Relaxed structures from a DFT study of an O vacancy near the interface of amorphous Al2O3 on amorphous InGa3Zn2O8

They can include metastable forms and reference structures, such as a clean host or a free molecule. Learned potentials proposed many of the starting structures, and made any amorphous part.

A periodic cell (Al52Ga30In10O157Zn20, charge +1, net moment 1 μB), relaxed in HSE06:
269
Lattice="11 0 0 0 11 0 0 0 25.3497" pbc="T T T"
Ga 8.375 3.936 0.228
O 7.882 9.376 0.221
O 0.29 9.914 0.281
In 2.535 3.905 0.421
Zn 7.57 0.321 0.705
Zn 3.612 0.685 0.685
O 5.609 7.197 0.678
Ga 5.548 5.242 0.941
Ga 9.596 9.09 0.927
Ga 3.458 7.344 0.975
O 3.695 5.474 1.124
O 8.968 5.487 1.139
O 5.811 3.191 1.199
In 10.996 6.199 1.244
O 1.53 7.728 1.174
O 8.986 2.852 1.6
O 0.363 1.002 1.75
O 2.993 2.308 1.673
Zn 10.931 2.884 1.671
O 3.301 10.118 1.741
Zn 1.456 9.7 1.89
O 8.995 10.547 2.142
O 6.289 0.344 2.178
O 0.769 4.478 2.329
O 9.886 7.799 2.322
Ga 6.052 2.087 2.607
O 3.953 7.82 2.744
O 6.004 5.514 2.77
Zn 8.318 6.41 2.759
Ga 10.306 0.382 3.137
O 7.258 8.001 3.072
Zn 8.672 3.662 3.278
Ga 5.63 7.285 3.312
Ga 2.834 2.009 3.45
Ga 3.87 9.873 3.45
In 7.297 10.003 3.458
O 0.387 9.837 3.59
O 4.662 2.53 3.849
O 7.287 2.42 3.937
Zn 4.788 4.564 3.883
O 0.963 6.726 3.864
Ga 10.727 8.077 3.952
O 2.885 0.35 4.134
Ga 1.276 4.819 4.065
O 10.011 1.821 4.293
O 8.695 5.232 4.296
Zn 2.817 7.128 4.267
O 5.436 9.752 4.39
O 1.768 2.951 4.564
O 3.119 5.205 4.652
O 2.971 8.901 5.003
O 8.62 10.652 4.954
O 5.163 7.203 5.134
Zn 1.62 10.323 5.109
Ga 8.312 1.497 5.211
Ga 5.481 2.434 5.552
O 5.91 4.236 5.6
O 10.053 8.004 5.625
O 0.533 4.695 5.803
Zn 10.692 2.919 5.854
Ga 4.623 8.826 5.947
O 6.65 1.148 6.127
In 7.81 4.968 6.191
Zn 4.819 5.833 6.384
O 8.75 2.843 6.497
In 2.447 3.844 6.488
Zn 10.758 6.322 6.588
O 4.039 2.408 6.721
In 9.11 9.538 6.691
O 0.629 10.271 6.709
O 4.536 10.409 6.988
O 7.093 9.142 7.239
O 0.954 2.48 7.438
Ga 6.308 10.789 7.359
O 9.194 5.701 7.461
O 1.345 7.028 7.496
O 6.322 5.963 7.631
Zn 1.495 0.618 7.734
O 3.65 5.041 7.713
O 4.24 8.009 7.743
Ga 0.883 8.729 7.779
O 8.854 0.229 8.073
Ga 4.417 1.876 8.429
O 10.123 8.783 8.419
In 8.013 2.185 8.458
Zn 2.92 6.672 8.65
O 6.095 1.121 8.689
Ga 3.866 9.73 8.651
In 6.182 7.773 8.758
O 3.118 0.693 8.874
Ga 5.434 4.782 8.914
O 2.066 9.414 8.967
O 7.107 3.948 9.09
Ga 0.355 2.721 9.2
Zn 8.762 5.119 9.225
O 9.635 3.197 9.524
O 4.465 3.247 9.648
O 5.461 9.633 9.648
O 0.244 0.847 9.665
Ga 9.509 7.829 9.845
Ga 9.566 10.937 9.789
O 1.596 3.911 9.867
O 4.858 6.261 9.91
O 7.804 7.171 9.923
Zn 1.896 0.003 10.334
O 10.167 6.205 10.326
Zn 6.252 0.216 10.546
O 8.169 0.996 10.53
O 2.289 6.847 10.743
Ga 3.072 3.283 10.833
O 9.728 9.41 10.91
In 0.785 5.365 11.211
O 2.944 9.811 11.378
O 2.408 1.726 11.581
In 9.114 2.605 11.602
Zn 7.683 6.273 11.727
Ga 4.241 6.407 11.66
Ga 2.176 8.304 11.944
O 5.266 1.028 12.042
O 3.503 4.639 12.032
O 10.978 3.487 12.067
O 8.214 4.464 12.184
O 5.923 6.914 12.365
Zn 3.623 0.174 12.551
O 10.235 0.982 12.614
Ga 9.772 8.988 12.724
Ga 0.995 1.47 12.809
O 8.376 7.796 12.921
O 0.555 8.231 12.927
O 3.432 7.478 13.054
O 0.699 5.545 13.341
Ga 6.138 1.851 13.38
O 7.981 2.079 13.518
Ga 6.623 8.242 13.482
O 1.919 0.026 13.558
O 6 3.658 13.735
Zn 4.203 4.277 13.732
Al 0.073 3.979 13.784
O 6.486 10.035 13.78
Al 7.823 4.06 13.854
O 1.108 2.625 14.222
Al 0.696 7.013 14.244
O 9.631 9.954 14.269
Ga 9.319 0.852 14.365
O 9.541 3.937 14.665
O 7.503 5.59 14.815
Al 3.723 7.533 14.864
O 5.494 1.374 15.11
O 4.201 5.732 15.074
O 5.782 7.625 15.107
O 10.291 7.286 15.236
O 3.342 9.315 15.151
Al 1.981 10.484 15.202
O 2.057 6.821 15.299
Al 6.426 10.84 15.319
O 3.327 3.474 15.503
Al 5.89 5.823 15.662
Al 8.724 6.564 15.727
Al 9.934 9.017 15.759
O 8.031 0.354 15.886
Al 1.761 2.616 15.875
Al 2.558 5.2 15.895
O 0.82 4.255 16.015
O 2.292 0.969 16.095
O 8.297 8.281 16.106
O 0.592 9.71 16.07
Al 4.855 2.716 16.176
Al 9.913 3.828 16.451
O 5.872 4.144 16.518
O 5.723 9.818 16.542
Al 6.619 8.262 16.755
Al 4.065 9.362 16.79
O 8.256 2.919 16.92
O 9.046 5.302 16.953
O 4.082 7.642 17.016
O 6.763 6.417 17.18
Al 8.064 1.237 17.432
Al 7.407 4.441 17.373
O 2.655 5.324 17.633
O 4.378 1.958 17.658
O 2.881 10.195 17.658
O 1.642 2.59 17.799
Al 1.119 9.633 17.829
Al 2.752 1.013 17.97
O 10.422 3.492 18.197
Al 2.93 7 18.181
O 1.472 7.96 18.236
O 6.645 0.669 18.323
O 10.325 9.146 18.295
O 9.492 0.864 18.428
Al 1.279 4.38 18.375
O 6.935 8.574 18.477
O 0.988 0.265 18.632
Al 0.032 1.852 18.636
O 0.184 5.756 18.62
Al 7.342 6.885 18.956
Al 10.837 7.477 19.023
O 7.629 4.792 19.088
Al 9.537 5.121 19.051
Al 5.237 1.578 19.211
O 9.075 6.901 19.168
Al 6.472 10.093 19.419
Al 9.57 10.327 19.39
O 4.796 9.384 19.613
O 3.497 0.949 19.677
O 3.559 6.823 19.792
O 6.063 2.931 20.133
O 1.982 4.292 20.091
O 6.05 6.451 20.084
O 8.067 10.164 20.227
O 0.585 1.951 20.31
Al 1.091 0.187 20.531
Al 6.23 4.715 20.544
O 5.809 0.485 20.613
Al 5.006 7.865 20.619
O 2.182 9.765 20.603
O 9.903 4.696 20.725
O 0.301 7.495 20.728
Al 3.87 10.475 20.688
O 10.52 10.425 20.833
Al 3.053 5.531 20.853
Al 1.437 3.08 21.287
O 4.469 4.61 21.393
Al 6.674 1.827 21.486
O 6.371 8.652 21.518
Al 0.173 5.835 21.602
Al 1.83 8.179 21.564
O 3.706 8.261 21.874
Al 7.726 9.614 21.884
O 8.348 2.373 21.972
O 7.278 4.903 22.035
O 1.933 6.288 21.971
Al 8.951 4.229 22.17
O 1.127 0.432 22.312
O 2.803 2.469 22.27
O 0.565 4.043 22.431
O 4.022 10.957 22.481
Al 10.725 10.217 22.631
Al 4.244 3.409 22.676
O 9.197 9.081 22.722
O 7.207 0.137 22.834
O 5.726 2.469 22.847
O 9.876 6.044 22.797
Al 2.601 0.847 23.069
O 0.915 8.861 23.051
Al 6.66 5.795 23.446
O 5.095 6.426 23.375
Al 8.546 1.4 23.468
Al 4.306 7.942 23.476
Al 5.484 10.835 23.516
Al 9.338 7.499 23.554
O 10.038 0.504 23.887
O 9.339 3.76 23.942
O 7.663 7.139 24.024
Al 0.101 3.988 24.09
O 5.494 9.166 24.109
O 4.13 3.505 24.43
O 2.979 8.047 24.629
O 2.174 0.571 24.714
Al 5.778 2.601 24.774
O 6.709 4.608 24.826
Al 1.143 8.411 24.788
O 5.181 0.877 24.897
O 7.592 1.924 24.868
O 0.985 5.171 25.022
O 10.355 7.726 24.99
O 0.58 2.611 25.08
Al 6.666 8.216 25.055
Al 0.465 0.77 25.238

A periodic cell (Al52Ga30In10O157Zn20), relaxed in HSE06:
269
Lattice="11 0 0 0 11 0 0 0 25.3497" pbc="T T T"
Ga 8.376 3.954 0.233
O 7.884 9.378 0.219
O 0.281 9.914 0.28
In 2.52 3.914 0.434
Zn 7.577 0.318 0.725
Zn 3.592 0.692 0.689
O 5.606 7.203 0.677
Ga 5.543 5.244 0.942
Ga 9.594 9.087 0.935
Ga 3.459 7.353 0.968
O 3.692 5.483 1.114
O 8.976 5.498 1.143
O 5.806 3.188 1.2
O 1.532 7.734 1.163
In 0.004 6.206 1.253
O 8.984 2.86 1.593
O 0.353 0.999 1.747
O 2.988 2.31 1.672
Zn 10.929 2.88 1.676
O 3.3 10.112 1.726
Zn 1.453 9.703 1.89
O 6.309 0.342 2.203
O 9.001 10.546 2.153
O 0.791 4.473 2.306
O 9.894 7.806 2.325
Ga 6.071 2.089 2.61
O 3.957 7.823 2.734
O 6.017 5.523 2.759
Zn 8.327 6.408 2.781
O 7.272 8.012 3.051
Ga 10.311 0.384 3.155
Zn 8.704 3.656 3.29
Ga 5.642 7.3 3.292
Ga 3.881 9.869 3.434
Ga 2.859 2.019 3.456
In 7.331 10.005 3.503
O 0.403 9.846 3.591
O 4.682 2.542 3.844
O 0.971 6.731 3.815
O 7.307 2.428 3.933
Zn 4.822 4.58 3.902
Ga 1.289 4.823 4.048
Ga 10.732 8.084 3.964
O 2.904 0.35 4.12
O 10.026 1.86 4.269
O 8.708 5.228 4.306
Zn 2.82 7.126 4.263
O 5.45 9.726 4.366
O 1.785 2.962 4.551
O 3.133 5.21 4.631
O 2.985 8.9 4.984
O 8.693 10.666 4.975
O 5.18 7.191 5.111
Zn 1.645 10.328 5.111
Ga 8.337 1.504 5.209
Ga 5.511 2.437 5.548
O 5.945 4.238 5.602
O 10.056 8.026 5.626
O 0.546 4.727 5.773
Zn 10.697 2.963 5.872
Ga 4.637 8.81 5.928
O 6.662 1.114 6.072
In 7.845 4.952 6.225
Zn 4.865 5.85 6.397
O 8.773 2.812 6.512
In 2.472 3.875 6.471
Zn 10.782 6.363 6.6
O 4.061 2.42 6.695
O 0.659 10.243 6.711
In 9.22 9.619 6.792
O 4.562 10.397 6.944
O 7.174 9.182 7.249
Ga 6.32 10.786 7.339
O 0.998 2.538 7.406
O 1.457 7.01 7.419
O 9.269 5.627 7.469
O 6.375 5.983 7.627
Zn 1.459 0.637 7.739
O 3.699 5.038 7.703
O 4.301 8.004 7.716
Ga 0.96 8.692 7.782
O 9.013 0.224 8.268
Ga 4.442 1.888 8.402
O 10.205 8.592 8.354
In 8.077 2.139 8.514
O 6.119 1.128 8.646
Ga 3.902 9.74 8.62
Zn 2.978 6.668 8.659
In 6.235 7.802 8.746
O 3.17 0.671 8.818
Ga 5.489 4.789 8.916
O 7.156 3.946 9.048
O 2.128 9.368 8.981
Ga 0.411 2.756 9.184
Zn 8.817 5.109 9.249
O 0.414 0.878 9.513
O 9.691 3.198 9.547
O 4.503 3.251 9.629
O 5.488 9.654 9.621
O 1.629 3.943 9.89
O 4.878 6.266 9.898
O 7.831 7.19 9.921
Ga 9.542 7.846 9.856
Ga 9.713 0.138 10.134
Zn 1.987 0.023 10.315
O 10.176 6.208 10.362
Zn 6.25 0.241 10.541
O 8.089 1.096 10.572
Ga 3.12 3.302 10.826
O 2.314 6.86 10.755
O 9.756 9.401 10.911
In 0.795 5.366 11.241
O 2.988 9.825 11.394
O 2.471 1.742 11.558
In 9.1 2.658 11.648
Zn 7.693 6.332 11.728
Ga 4.241 6.428 11.654
O 10.371 0.865 11.95
O 3.543 4.652 12.024
Ga 2.183 8.331 11.951
O 5.291 1.029 12.074
O 10.947 3.52 12.132
O 8.167 4.513 12.17
O 5.919 6.961 12.351
Zn 3.619 0.213 12.575
Ga 0.949 1.462 12.674
Ga 9.771 9.07 12.738
O 8.375 7.854 12.941
O 0.56 8.26 12.937
O 3.423 7.483 13.066
O 0.766 5.551 13.349
Ga 6.217 1.83 13.394
O 1.863 0.026 13.517
Ga 6.612 8.261 13.497
O 8.053 2.126 13.56
Zn 4.211 4.246 13.725
O 6.004 3.638 13.751
Al 7.811 4.087 13.841
O 6.454 10.041 13.818
Al 0.119 3.998 13.866
O 1.134 2.57 14.125
Al 0.705 7.027 14.232
O 9.644 10.052 14.273
O 9.518 4.06 14.653
O 7.459 5.6 14.825
Ga 9.439 1.008 14.861
Al 3.699 7.528 14.871
O 5.518 1.378 15.13
O 4.174 5.719 15.061
O 5.756 7.626 15.118
O 3.299 9.316 15.149
O 10.28 7.278 15.206
Al 1.924 10.474 15.156
O 2.039 6.824 15.321
Al 6.406 10.832 15.355
O 3.312 3.442 15.481
Al 5.854 5.828 15.669
Al 8.735 6.525 15.705
Al 9.904 9.011 15.694
Al 1.728 2.568 15.804
O 0.809 4.221 15.872
Al 2.529 5.172 15.858
O 7.982 0.293 16.02
O 2.278 0.934 16.08
O 8.289 8.248 16.1
O 0.562 9.685 16.071
Al 4.836 2.708 16.175
Al 9.827 3.736 16.42
O 5.822 4.154 16.533
O 5.686 9.803 16.565
Al 6.608 8.255 16.758
Al 4.023 9.356 16.785
O 8.167 2.904 16.958
O 9.016 5.266 16.96
O 4.045 7.632 17.006
O 6.723 6.41 17.204
Al 7.355 4.457 17.384
Al 8.002 1.232 17.52
O 2.608 5.296 17.603
O 4.349 1.951 17.663
O 2.858 10.181 17.685
O 1.61 2.584 17.761
Al 1.09 9.62 17.826
Al 2.721 1.003 17.951
O 10.399 3.482 18.167
Al 2.892 6.973 18.156
O 1.444 7.944 18.234
O 10.315 9.145 18.344
O 6.585 0.655 18.381
Al 1.262 4.355 18.384
O 9.446 0.874 18.49
O 6.921 8.572 18.487
O 0.957 0.26 18.621
Al 0.007 1.842 18.61
O 0.174 5.737 18.631
Al 9.516 5.104 19.023
Al 7.321 6.879 18.96
Al 10.815 7.468 19.025
O 7.595 4.785 19.103
Al 5.185 1.571 19.232
O 9.057 6.883 19.156
Al 6.439 10.078 19.443
Al 9.546 10.323 19.416
O 4.767 9.376 19.625
O 3.451 0.949 19.685
O 3.538 6.802 19.768
O 6.033 2.92 20.147
O 1.979 4.27 20.088
O 6.032 6.448 20.096
O 8.038 10.165 20.249
O 0.571 1.954 20.289
Al 1.073 0.19 20.522
Al 6.216 4.709 20.546
O 5.752 0.475 20.65
Al 4.979 7.854 20.613
O 2.159 9.762 20.614
O 9.877 4.686 20.712
O 0.273 7.491 20.732
Al 3.847 10.476 20.695
Al 3.036 5.522 20.845
O 10.501 10.435 20.851
Al 1.423 3.065 21.286
O 4.453 4.611 21.4
Al 6.647 1.815 21.497
O 6.344 8.649 21.52
Al 0.147 5.825 21.587
Al 1.805 8.172 21.561
O 3.683 8.233 21.869
Al 7.702 9.605 21.9
O 8.325 2.363 21.977
O 7.264 4.896 22.039
O 1.908 6.274 21.957
Al 8.936 4.218 22.165
O 1.11 0.449 22.307
O 2.792 2.47 22.278
O 0.538 4.029 22.421
O 3.992 10.939 22.499
Al 10.712 10.223 22.636
Al 4.231 3.414 22.688
O 9.183 9.078 22.727
O 7.187 0.132 22.843
O 9.86 6.039 22.791
O 5.71 2.467 22.859
Al 2.583 0.848 23.074
O 0.902 8.865 23.051
Al 6.654 5.794 23.448
O 5.088 6.42 23.381
Al 8.527 1.394 23.474
Al 4.301 7.938 23.47
Al 5.463 10.833 23.523
Al 9.334 7.495 23.555
O 10.023 0.504 23.892
O 9.325 3.758 23.941
O 7.657 7.141 24.023
Al 0.089 3.987 24.087
O 5.49 9.162 24.107
O 4.119 3.507 24.441
O 2.975 8.05 24.619
O 2.155 0.569 24.717
Al 5.767 2.592 24.784
O 6.709 4.615 24.833
Al 1.137 8.413 24.786
O 5.163 0.873 24.904
O 7.577 1.913 24.875
O 0.974 5.174 25.012
O 10.353 7.723 24.988
O 0.567 2.611 25.077
Al 6.665 8.22 25.058
Al 0.449 0.771 25.243
